Relaxed structures from a DFT study of N on O's site in amorphous In-Ga-Zn oxide (In:Ga:Zn = 3:1:2)

They can include metastable forms and reference structures, such as a clean host or a free molecule. Learned potentials proposed many of the starting structures, and made any amorphous part.

A periodic cell (Ga12In36NO95Zn24, charge +1), relaxed in r2SCAN:
168
Lattice="12.8635 0 0 0 12.8635 0 0 0 12.8635" pbc="T T T"
In 9.834 7.735 0.009
Zn 3.102 5.757 0.199
Zn 4.156 8.773 0.227
Ga 11.972 9.88 0.23
O 6.417 1.401 0.339
O 6.115 8.816 0.264
O 10.073 9.755 0.251
In 3.609 12.201 0.264
O 11.93 7.907 0.396
In 12.752 4.567 0.478
O 10.914 3.275 0.552
O 4.312 4.106 0.725
O 1.332 3.165 0.751
O 1.253 6.335 0.769
O 2.978 10.241 0.794
O 3.449 1.244 1.017
Zn 8.292 1.347 1.177
In 6.34 6.805 1.203
O 4.203 7.06 1.182
In 6.892 10.621 1.172
O 7.888 3.465 1.266
O 8.453 12.007 1.323
In 9.596 4.734 1.42
O 8.518 6.843 1.513
O 5.248 11.834 1.597
O 0.079 0.512 1.655
Zn 11.569 1.919 1.788
O 0.014 10.371 1.785
Zn 1.76 1.709 1.963
O 11.54 5.445 2.088
In 5.387 0.969 2.16
Ga 1.802 10.14 2.198
In 12.586 7.328 2.286
O 9.848 1.112 2.519
Ga 4.389 4.274 2.529
O 7.685 9.457 2.702
O 6.019 5.314 2.785
O 1.748 8.43 2.914
Ga 8.843 8.038 2.954
O 10.662 8.237 3.013
Ga 9.156 12.239 2.965
In 3.416 7.19 3.127
O 7.187 1.386 3.299
O 4.894 2.695 3.27
In 7.272 3.502 3.317
O 2.985 5.164 3.25
O 1.993 11.642 3.3
In 12.677 11.956 3.438
O 12.012 2.836 3.51
O 9.386 4.036 3.503
O 10.639 11.516 3.726
O 2.052 2.071 3.795
O 5.127 7.757 4.057
In 11.383 4.923 4.247
O 0.115 6.608 4.201
Zn 10.937 9.611 4.332
O 7.957 11.828 4.343
In 10.192 2.121 4.38
O 7.991 7.391 4.428
Zn 1.629 5.323 4.591
Zn 7.38 9.959 4.584
Zn 3.725 1.974 4.674
Ga 0.544 2.257 4.771
In 6.375 6.18 4.885
N 12.786 10.107 4.869
Ga 2.862 11.617 4.932
O 4.263 12.847 4.899
O 12.494 0.573 4.971
Zn 7.323 0.611 5.105
In 1.114 8.361 5.141
O 6.602 4.107 5.18
O 0.385 4.164 5.388
O 2.68 6.893 5.417
O 9.286 9.708 5.436
O 2.843 9.806 5.416
O 10.388 6.222 5.638
O 9.262 0.875 5.746
Zn 9.613 11.716 5.68
In 4.422 8.529 5.906
O 10.646 3.463 5.973
O 6.113 9.722 6.029
In 8.956 7.821 6.261
O 0.197 10.653 6.27
O 4.204 2.503 6.503
O 1.154 1.967 6.637
O 7.855 6.023 6.715
O 5.195 6.642 6.687
O 2.397 12.147 6.732
Zn 11.765 6.758 6.796
O 6.503 0.975 6.864
In 6.245 3.156 6.941
In 4.365 0.283 7.017
Zn 3.353 6.01 7.005
In 12.833 0.088 7.059
O 0.497 7.666 7.123
In 9.466 4.801 7.182
In 12.406 3.515 7.251
Zn 11.614 9.926 7.34
O 10.852 11.726 7.276
Zn 9.77 1.702 7.504
O 10.584 8.342 7.594
In 2.041 10.331 7.733
O 8.354 3.091 7.757
In 2.604 2.803 7.949
O 3.477 8.784 7.886
O 8.044 11.357 7.946
O 11.661 1.665 7.972
O 11.43 5.236 8.037
In 6.546 9.94 8.013
In 6.597 6.37 8.31
O 7.776 8.278 8.26
Ga 7.246 0.143 8.41
O 3.163 4.802 8.399
O 5.433 11.818 8.374
O 6.12 4.234 8.746
Ga 9.703 11.762 8.72
O 3.489 1.061 8.783
O 0.238 9.826 8.813
O 0.831 3.572 8.922
Ga 0.172 7.977 8.934
O 9.059 0.591 8.984
O 9.075 5.956 9.348
O 0.283 12.618 9.251
Zn 7.539 2.944 9.543
In 9.615 8.272 9.472
O 2.797 10.996 9.743
O 1.559 7.119 9.806
In 3.711 7.964 9.779
O 6.636 1.132 9.863
In 12.692 1.939 9.94
Zn 1.556 5.073 9.942
O 5.234 6.596 9.851
Ga 4.621 11.216 9.945
Zn 4.526 4.724 10.019
O 5.515 9.575 9.953
O 10.211 10.568 10.021
Zn 2.085 0.05 10.076
O 10.95 3.301 10.108
O 11.586 7.509 10.053
Zn 4.729 1.367 10.216
In 11.102 5.367 10.177
Zn 12.286 10.984 10.255
O 1.873 1.852 10.799
O 4.812 3.02 11.134
In 8.1 5.697 11.165
O 8.43 7.995 11.229
O 8.09 3.518 11.268
O 2.925 4.952 11.318
Zn 6.909 9.241 11.323
O 4.744 12.439 11.318
O 12.847 5.339 11.371
O 2.974 8.518 11.603
O 0.261 9.485 11.606
Zn 2.01 10.261 11.553
Zn 6.908 0.206 11.679
In 10.034 2.386 11.661
O 11.985 1.343 11.787
In 0.666 7.374 11.827
O 7.425 11.102 11.858
O 8.928 0.731 12.136
O 1.684 12.187 12.103
O 9.936 5.716 12.243
In 9.511 11.552 12.199
O 11.695 11.59 12.21
In 2.93 2.924 12.257
O 6.494 5.594 12.398
In 6.286 3.472 12.634
Ga 0.057 0.059 12.68

A periodic cell (Ga12In36NO95Zn24, charge +1), relaxed in HSE06:
168
Lattice="12.8635 0 0 0 12.8635 0 0 0 12.8635" pbc="T T T"
In 9.79 7.753 0.045
Zn 3.068 5.765 0.199
Ga 11.97 9.881 0.248
O 6.432 1.421 0.321
Zn 4.177 8.803 0.254
O 6.144 8.818 0.285
O 10.075 9.765 0.252
In 3.615 12.189 0.254
O 11.88 7.904 0.42
In 12.745 4.544 0.478
O 10.916 3.257 0.559
O 1.347 3.18 0.747
O 4.317 4.106 0.713
O 1.204 6.341 0.732
O 3.002 10.257 0.85
O 3.452 1.228 1.001
Zn 8.293 1.345 1.181
In 6.323 6.791 1.18
O 4.195 7.066 1.175
In 6.905 10.63 1.186
O 7.879 3.487 1.265
O 8.465 12.006 1.333
In 9.603 4.722 1.421
O 8.481 6.861 1.528
O 0.092 0.501 1.648
O 5.276 11.864 1.569
Zn 11.57 1.892 1.802
O 0.017 10.357 1.801
Zn 1.767 1.71 1.955
In 5.391 0.995 2.117
O 11.545 5.412 2.099
Ga 1.803 10.127 2.217
In 12.561 7.306 2.283
O 9.839 1.111 2.526
Ga 4.38 4.278 2.513
O 7.686 9.482 2.725
O 6.003 5.324 2.779
O 1.754 8.416 2.923
Ga 8.813 8.042 2.972
O 10.634 8.22 3.009
Ga 9.171 12.235 2.969
In 3.417 7.193 3.122
O 4.882 2.695 3.246
O 2.981 5.179 3.223
O 7.17 1.411 3.291
In 7.253 3.519 3.303
O 1.982 11.617 3.332
O 11.995 2.804 3.53
O 9.371 4.043 3.497
In 12.69 11.925 3.462
O 10.653 11.518 3.734
O 2.05 2.098 3.786
O 5.103 7.754 4.074
O 0.103 6.608 4.186
In 11.392 4.917 4.255
Zn 10.937 9.596 4.318
In 10.15 2.156 4.359
O 7.982 11.841 4.353
O 7.972 7.396 4.45
Zn 1.62 5.322 4.566
Zn 7.391 9.979 4.61
Zn 3.725 1.963 4.663
Ga 0.545 2.242 4.768
In 6.362 6.189 4.879
N 12.788 10.076 4.896
O 4.233 12.84 4.938
O 12.57 0.529 4.986
Ga 2.839 11.611 4.964
Zn 7.336 0.623 5.096
In 1.11 8.341 5.144
O 6.605 4.125 5.171
O 0.375 4.162 5.375
O 2.662 6.881 5.412
O 9.296 9.697 5.447
O 2.838 9.804 5.45
O 10.392 6.221 5.631
O 9.276 0.893 5.723
Zn 9.648 11.725 5.67
In 4.42 8.537 5.911
O 10.652 3.466 5.954
O 6.112 9.711 6.048
In 8.959 7.816 6.267
O 0.182 10.615 6.267
O 4.207 2.513 6.493
O 1.157 1.988 6.634
O 7.871 6.025 6.733
O 5.199 6.65 6.675
Zn 11.747 6.751 6.827
O 2.367 12.143 6.752
O 6.501 0.994 6.854
In 6.243 3.163 6.924
In 4.353 0.297 7.027
Zn 3.354 6.037 7.015
In 12.851 0.094 7.068
In 9.466 4.786 7.132
O 0.492 7.648 7.138
In 12.413 3.507 7.239
O 10.854 11.725 7.284
Zn 11.611 9.922 7.368
Zn 9.777 1.706 7.49
O 10.573 8.333 7.614
O 8.357 3.104 7.737
In 2.038 10.32 7.729
In 2.605 2.82 7.93
O 3.445 8.748 7.884
O 11.674 1.671 7.96
O 11.405 5.202 8.024
In 6.572 9.943 8.013
O 8.037 11.366 7.964
In 6.586 6.368 8.293
O 7.78 8.264 8.26
Ga 7.236 0.154 8.395
O 3.153 4.804 8.392
O 5.43 11.835 8.354
O 6.125 4.236 8.719
Ga 9.697 11.778 8.719
O 3.491 1.099 8.774
O 0.248 9.822 8.827
O 0.83 3.57 8.915
Ga 0.205 7.977 8.943
O 9.048 0.604 8.955
O 0.279 12.633 9.244
O 9.105 5.962 9.397
Zn 7.545 2.949 9.53
In 9.61 8.209 9.475
O 2.804 11.018 9.695
O 5.227 6.594 9.819
In 3.735 7.977 9.774
O 6.641 1.129 9.86
In 12.702 1.94 9.936
Zn 1.561 5.073 9.948
O 1.563 7.133 9.869
O 5.56 9.602 9.918
Ga 4.622 11.216 9.921
Zn 4.522 4.723 10.008
O 11.61 7.48 10.048
O 10.217 10.615 10.033
Zn 2.088 0.053 10.063
O 10.952 3.278 10.119
In 11.097 5.332 10.149
Zn 4.737 1.364 10.217
Zn 12.268 10.995 10.255
O 1.87 1.844 10.814
O 4.815 3.024 11.13
In 8.129 5.684 11.194
O 8.446 8.004 11.234
O 8.1 3.518 11.261
O 2.918 4.939 11.323
Zn 6.916 9.258 11.334
O 4.73 12.427 11.304
O 12.805 5.3 11.37
Zn 2 10.254 11.52
O 3.111 8.656 11.554
O 0.262 9.455 11.639
Zn 6.926 0.206 11.673
In 10.054 2.369 11.67
O 11.997 1.327 11.773
In 0.521 7.339 11.812
O 7.44 11.11 11.881
O 8.952 0.725 12.142
O 1.692 12.165 12.097
In 2.932 2.928 12.246
In 9.522 11.55 12.201
O 11.708 11.583 12.223
O 9.924 5.728 12.3
O 6.501 5.593 12.381
In 6.291 3.479 12.617
Ga 0.072 0.052 12.676

A periodic cell (Ga12In36NO95Zn24, net moment 1 μB), relaxed in r2SCAN:
168
Lattice="12.8635 0 0 0 12.8635 0 0 0 12.8635" pbc="T T T"
In 9.901 7.798 0.06
Zn 3.122 5.768 0.245
O 10.12 9.814 0.232
Ga 12.006 9.962 0.155
In 3.677 12.256 0.209
O 6.456 1.425 0.287
Zn 4.148 8.802 0.314
O 6.094 8.839 0.315
In 12.762 4.607 0.419
O 12.04 8.002 0.357
O 10.904 3.343 0.493
O 1.382 3.24 0.691
O 4.377 4.099 0.744
O 1.267 6.341 0.776
O 2.99 10.316 0.857
O 3.493 1.293 0.989
Zn 8.332 1.356 1.149
In 6.921 10.66 1.172
O 7.927 3.453 1.277
In 6.331 6.84 1.259
O 4.205 7.068 1.252
O 8.49 12.07 1.346
In 9.604 4.781 1.392
O 8.508 6.828 1.482
O 0.126 0.658 1.586
O 5.279 11.892 1.594
Zn 11.593 2.053 1.731
O 0.016 10.487 1.724
Zn 1.83 1.845 1.924
O 11.558 5.482 2.016
In 5.446 1.041 2.106
In 12.674 7.313 2.243
Ga 1.756 10.15 2.21
O 9.952 1.126 2.531
Ga 4.448 4.257 2.553
O 7.72 9.443 2.651
O 6.06 5.296 2.835
O 10.651 8.19 2.798
Ga 8.837 7.993 2.935
O 1.748 8.459 2.956
Ga 9.23 12.275 2.972
O 3.018 5.142 3.224
In 3.423 7.189 3.196
In 12.621 12.239 3.235
O 7.226 1.409 3.323
O 4.885 2.662 3.319
In 7.383 3.519 3.346
O 12.108 2.927 3.446
O 9.475 4.041 3.475
O 1.735 11.518 3.487
O 10.752 11.497 3.628
O 2.068 2.025 3.779
O 0.176 6.533 4.141
O 5.158 7.782 4.074
Zn 10.957 9.598 4.055
In 11.437 4.953 4.191
O 8.025 11.852 4.315
In 10.368 2.074 4.403
O 8.021 7.33 4.4
Zn 7.438 9.972 4.499
Zn 1.71 5.275 4.612
Zn 3.712 1.917 4.712
Ga 0.592 2.307 4.777
O 12.413 0.692 4.932
In 6.386 6.172 4.926
Zn 7.449 0.642 5.135
Ga 2.613 11.553 5.098
O 3.992 12.774 5.072
O 6.739 4.098 5.224
N 12.463 9.551 5.245
O 9.343 9.668 5.248
In 1.173 8.213 5.271
O 0.448 4.153 5.412
O 2.749 6.84 5.389
O 10.421 6.235 5.579
O 2.839 9.75 5.577
O 9.351 0.876 5.759
Zn 9.545 11.63 5.771
O 10.72 3.469 5.944
In 4.54 8.574 5.952
O 6.265 9.698 5.976
In 8.999 7.869 6.222
O 4.289 2.453 6.512
O 1.249 1.968 6.629
O 7.909 6.097 6.73
O 5.252 6.675 6.705
O 1.702 11.872 6.693
Zn 11.718 6.761 6.836
O 6.579 0.877 6.934
In 6.29 3.122 6.956
Zn 11.847 9.863 7.037
In 0.018 0.185 7.133
In 4.512 0.217 7.056
In 9.465 4.79 7.061
O 0.606 7.297 7.189
O 11.153 11.688 7.182
In 12.451 3.59 7.267
Zn 3.296 6.328 7.252
Zn 9.838 1.718 7.518
O 10.622 8.382 7.544
O 8.393 11.46 7.472
O 8.414 3.08 7.746
O 3.404 8.361 7.929
In 6.745 10.161 7.908
In 2.419 10.293 7.914
O 4.49 11.13 7.866
O 11.722 1.735 7.989
In 2.684 2.821 7.955
O 11.344 5.22 8.036
In 6.659 6.468 8.328
O 7.812 8.406 8.256
O 3.213 4.828 8.423
Ga 7.49 0.201 8.527
O 0.374 9.784 8.551
Ga 9.906 11.699 8.572
O 6.174 4.297 8.682
O 3.562 1.008 8.753
O 0.887 3.605 8.91
Ga 0.266 7.955 8.889
O 9.28 0.508 9.029
O 6.57 11.663 9.331
O 9.041 6.057 9.38
O 0.299 12.668 9.363
Zn 7.587 3.147 9.549
In 9.672 8.343 9.454
O 6.766 1.362 9.834
Ga 4.767 11.207 9.847
Zn 1.611 5.105 9.948
O 5.352 6.573 9.931
O 1.62 7.143 9.852
O 10.314 10.523 9.915
O 2.841 10.96 9.94
In 12.754 1.998 9.962
Zn 4.58 4.743 9.99
O 11.645 7.54 9.993
In 3.806 7.946 9.975
Zn 2.144 0.032 10.132
O 10.988 3.348 10.095
Zn 12.388 10.942 10.112
Zn 4.833 1.408 10.172
In 11.081 5.425 10.174
O 5.346 9.456 10.159
O 1.969 1.889 10.74
O 4.864 3.067 11.103
In 8.093 5.857 11.212
O 8.152 3.65 11.29
O 2.973 4.999 11.343
O 0.003 5.38 11.333
O 8.477 8.095 11.259
Zn 6.889 9.279 11.329
O 4.768 12.51 11.254
O 0.257 9.592 11.483
Zn 6.9 0.191 11.587
In 10.038 2.427 11.614
Zn 2.049 10.27 11.646
O 12.041 1.464 11.816
In 0.735 7.42 11.814
O 2.874 8.419 11.779
O 7.457 11.106 11.955
O 8.944 0.775 12.113
In 2.998 2.965 12.222
O 9.979 5.808 12.234
In 9.527 11.608 12.213
O 11.68 11.683 12.212
O 1.713 12.242 12.152
O 6.515 5.631 12.462
Ga 0.075 0.115 12.627
In 6.343 3.508 12.617

A periodic cell (Ga12In36NO95Zn24, net moment 1 μB), relaxed in HSE06:
168
Lattice="12.8635 0 0 0 12.8635 0 0 0 12.8635" pbc="T T T"
In 9.89 7.808 0.085
O 10.119 9.814 0.247
Ga 12.002 9.965 0.161
In 3.672 12.261 0.202
O 6.463 1.454 0.29
Zn 3.106 5.763 0.25
Zn 4.14 8.801 0.316
O 6.093 8.845 0.33
In 12.763 4.611 0.406
O 12.032 8.006 0.358
O 10.912 3.345 0.497
O 1.39 3.265 0.686
O 4.388 4.101 0.74
O 1.247 6.351 0.753
O 3.003 10.329 0.869
O 3.49 1.293 0.972
Zn 8.326 1.39 1.181
In 6.321 6.827 1.23
In 6.898 10.664 1.192
O 7.924 3.49 1.28
O 4.207 7.066 1.255
In 9.616 4.785 1.395
O 8.472 12.071 1.385
O 8.479 6.841 1.485
O 0.124 0.658 1.586
O 5.281 11.924 1.581
Zn 11.593 2.053 1.74
O 0.029 10.485 1.72
Zn 1.832 1.86 1.915
O 11.568 5.469 2.014
In 5.443 1.067 2.083
In 12.666 7.301 2.229
Ga 1.761 10.144 2.213
O 9.95 1.129 2.545
Ga 4.452 4.261 2.547
O 7.695 9.456 2.669
O 6.056 5.304 2.833
O 10.62 8.176 2.782
Ga 8.805 8 2.939
O 1.76 8.452 2.95
Ga 9.243 12.28 2.991
O 3.027 5.154 3.215
In 3.426 7.191 3.198
In 12.634 12.241 3.231
O 7.216 1.444 3.318
O 4.864 2.658 3.302
In 7.39 3.545 3.345
O 12.101 2.928 3.455
O 9.478 4.041 3.469
O 1.727 11.501 3.501
O 10.771 11.493 3.609
O 2.061 2.039 3.774
Zn 10.942 9.589 4.036
O 0.174 6.529 4.118
O 5.138 7.781 4.095
In 11.448 4.947 4.184
O 8.04 11.864 4.328
In 10.372 2.08 4.402
O 8.01 7.323 4.41
Zn 7.433 9.987 4.521
Zn 1.705 5.274 4.596
Zn 3.707 1.905 4.705
Ga 0.59 2.304 4.776
O 12.426 0.688 4.922
In 6.374 6.183 4.922
Zn 7.462 0.658 5.13
Ga 2.598 11.542 5.113
O 3.965 12.771 5.103
O 6.734 4.116 5.219
N 12.455 9.509 5.239
O 9.333 9.651 5.245
In 1.174 8.196 5.269
O 0.448 4.147 5.414
O 2.741 6.831 5.389
O 10.427 6.209 5.565
O 2.833 9.74 5.584
O 9.361 0.885 5.746
Zn 9.553 11.624 5.772
O 10.729 3.455 5.94
In 4.534 8.582 5.959
O 6.241 9.715 5.993
In 9.014 7.847 6.209
O 4.298 2.46 6.503
O 1.247 1.964 6.627
O 5.262 6.689 6.698
O 1.666 11.845 6.692
O 7.93 6.097 6.755
O 6.578 0.888 6.938
In 6.289 3.135 6.946
Zn 11.703 6.74 6.856
In 9.468 4.77 7.025
Zn 11.845 9.847 7.043
In 0.015 0.184 7.132
In 4.52 0.229 7.065
O 0.598 7.281 7.176
O 11.159 11.683 7.166
In 12.456 3.575 7.264
Zn 3.307 6.333 7.253
Zn 9.841 1.712 7.516
O 10.611 8.354 7.531
O 8.396 11.455 7.463
O 8.414 3.082 7.733
In 2.685 2.821 7.931
O 3.407 8.375 7.938
In 6.775 10.154 7.904
In 2.424 10.302 7.919
O 4.469 11.157 7.876
O 11.73 1.732 7.99
O 11.328 5.183 8.025
In 6.651 6.473 8.319
O 7.807 8.398 8.27
O 3.21 4.812 8.406
Ga 7.488 0.196 8.526
O 0.395 9.762 8.535
Ga 9.91 11.685 8.557
O 3.569 1.038 8.743
O 6.184 4.301 8.666
O 0.891 3.588 8.903
Ga 0.289 7.939 8.874
O 9.278 0.488 9.011
O 6.57 11.649 9.309
O 9.08 6.07 9.422
In 9.684 8.325 9.449
O 0.297 12.664 9.359
Zn 7.584 3.145 9.544
O 6.775 1.349 9.842
O 10.358 10.473 9.836
Ga 4.768 11.205 9.843
Zn 1.613 5.095 9.949
O 5.322 6.578 9.89
O 1.625 7.138 9.859
O 2.84 10.96 9.941
In 12.762 1.991 9.963
Zn 4.572 4.745 9.979
O 11.664 7.521 9.963
In 3.811 7.968 9.978
Zn 2.137 0.027 10.138
O 11.007 3.347 10.118
Zn 12.383 10.912 10.079
Zn 4.837 1.409 10.176
In 11.089 5.418 10.155
O 5.343 9.466 10.19
O 1.965 1.877 10.762
O 4.869 3.072 11.104
In 8.132 5.856 11.233
O 4.761 12.508 11.25
O 8.163 3.653 11.284
O 2.965 4.982 11.347
O 12.852 5.386 11.331
O 8.498 8.1 11.267
Zn 6.906 9.293 11.349
O 0.243 9.595 11.488
Zn 6.91 0.203 11.602
In 10.055 2.432 11.626
Zn 2.04 10.266 11.644
O 12.045 1.453 11.805
In 0.71 7.423 11.8
O 2.872 8.423 11.773
O 7.473 11.125 11.988
O 8.964 0.799 12.16
In 3.001 2.967 12.215
O 1.706 12.232 12.164
O 9.982 5.819 12.279
In 9.518 11.642 12.334
O 11.653 11.69 12.25
O 6.525 5.638 12.434
Ga 0.069 0.108 12.627
In 6.35 3.523 12.605

A periodic cell (Ga12In36NO95Zn24, charge -1), relaxed in r2SCAN:
168
Lattice="12.8635 0 0 0 12.8635 0 0 0 12.8635" pbc="T T T"
In 9.886 7.776 0.044
Zn 3.113 5.79 0.227
O 10.11 9.789 0.23
Ga 12.004 9.942 0.156
In 3.68 12.257 0.2
O 6.443 1.423 0.306
O 12.021 7.976 0.324
Zn 4.166 8.772 0.266
O 6.11 8.812 0.296
In 12.77 4.576 0.45
O 10.92 3.296 0.554
O 1.361 3.183 0.74
O 4.354 4.116 0.747
O 1.256 6.331 0.775
O 3.019 10.297 0.775
O 3.482 1.275 1.018
Zn 8.317 1.368 1.146
In 6.339 6.823 1.25
O 4.211 7.059 1.244
In 6.911 10.637 1.174
O 7.911 3.466 1.284
O 8.47 12.055 1.348
In 9.613 4.76 1.407
O 8.513 6.812 1.477
O 5.275 11.877 1.591
O 0.096 0.527 1.699
O 0.037 10.39 1.734
Zn 11.601 1.938 1.782
Zn 1.766 1.707 1.949
O 11.562 5.476 2.036
In 5.432 1.019 2.135
In 12.664 7.341 2.224
Ga 1.809 10.167 2.158
O 9.869 1.158 2.525
Ga 4.407 4.269 2.556
O 7.676 9.398 2.651
O 6.041 5.295 2.828
O 10.643 8.184 2.81
Ga 8.833 7.982 2.938
O 1.793 8.478 2.91
Ga 9.181 12.3 2.982
In 3.428 7.201 3.194
O 4.893 2.684 3.306
In 7.338 3.514 3.346
O 3.013 5.163 3.286
O 7.196 1.405 3.353
O 1.931 11.588 3.368
O 12.06 2.892 3.485
O 9.445 4.051 3.498
In 12.667 11.89 3.589
O 10.639 11.502 3.701
O 2.073 2.09 3.779
O 0.14 6.618 4.143
O 5.173 7.779 4.062
Zn 10.979 9.528 4.137
In 11.434 4.963 4.202
O 7.951 11.845 4.305
In 10.284 2.12 4.396
O 8.042 7.269 4.394
Zn 7.424 9.964 4.493
Zn 1.665 5.379 4.65
Zn 3.715 1.958 4.706
Ga 0.576 2.304 4.763
In 6.377 6.165 4.921
O 12.487 0.649 4.992
N 12.64 10 5.03
Ga 2.696 11.598 5.043
O 4.087 12.82 5.024
Zn 7.403 0.612 5.165
O 6.713 4.094 5.23
In 1.101 8.4 5.176
O 9.307 9.633 5.242
O 0.4 4.2 5.386
O 2.696 6.969 5.371
O 10.415 6.208 5.611
O 2.887 9.823 5.593
O 9.322 0.877 5.742
Zn 9.581 11.627 5.709
In 4.519 8.559 5.933
O 10.686 3.439 6.002
O 6.267 9.646 5.976
In 8.998 7.845 6.226
O 4.282 2.477 6.515
O 1.238 2.045 6.628
O 7.897 6.081 6.75
O 5.212 6.653 6.686
O 1.903 12.036 6.706
Zn 11.747 6.766 6.816
Zn 11.908 9.907 6.845
O 6.551 0.875 6.964
In 6.294 3.117 6.968
In 0.061 0.181 7.126
In 4.452 0.233 7.054
In 9.478 4.801 7.141
O 0.608 7.402 7.115
Zn 3.205 6.388 7.232
O 11.164 11.71 7.163
In 12.462 3.564 7.266
O 8.403 11.463 7.429
Zn 9.855 1.713 7.497
O 10.666 8.422 7.491
O 8.409 3.073 7.767
O 3.408 8.389 7.926
In 6.773 10.167 7.878
In 2.449 10.339 7.881
O 4.541 11.152 7.888
O 11.738 1.716 8.012
In 2.688 2.857 7.952
O 11.406 5.228 8.04
In 6.608 6.466 8.306
O 7.821 8.394 8.26
O 3.187 4.876 8.406
Ga 7.487 0.187 8.532
O 0.395 9.832 8.488
Ga 9.916 11.694 8.535
O 6.161 4.287 8.703
O 3.553 1.045 8.764
Ga 0.265 8.005 8.838
O 0.89 3.591 8.934
O 9.278 0.5 9.008
O 9.097 6.014 9.358
In 9.709 8.362 9.415
O 6.627 11.618 9.359
O 0.326 12.659 9.353
Zn 7.585 3.118 9.562
O 6.758 1.34 9.849
O 1.593 7.146 9.808
Zn 1.601 5.109 9.941
O 5.331 6.575 9.924
O 10.328 10.52 9.884
O 2.858 10.963 9.942
Ga 4.797 11.2 9.853
In 12.765 1.972 9.986
Zn 4.561 4.745 9.997
O 11.663 7.55 9.963
In 3.787 7.953 9.96
O 11.01 3.338 10.126
Zn 12.395 10.935 10.078
Zn 2.148 0.026 10.162
Zn 4.825 1.418 10.18
In 11.112 5.42 10.172
O 5.325 9.447 10.211
O 1.975 1.877 10.777
O 4.85 3.069 11.122
In 8.115 5.827 11.183
O 8.495 8.067 11.22
O 8.158 3.627 11.298
O 2.956 4.99 11.341
Zn 6.913 9.263 11.315
O 4.782 12.514 11.251
O 0.006 5.369 11.355
O 0.254 9.588 11.465
Zn 6.901 0.181 11.599
Zn 2.049 10.26 11.639
In 10.067 2.416 11.65
O 12.052 1.424 11.846
In 0.722 7.41 11.789
O 2.85 8.368 11.77
O 7.461 11.089 11.964
O 8.94 0.772 12.119
O 9.983 5.777 12.235
In 9.524 11.605 12.249
O 11.67 11.662 12.236
O 1.7 12.234 12.175
In 2.98 2.956 12.265
O 6.526 5.627 12.436
In 6.335 3.508 12.623
Ga 0.06 0.079 12.724
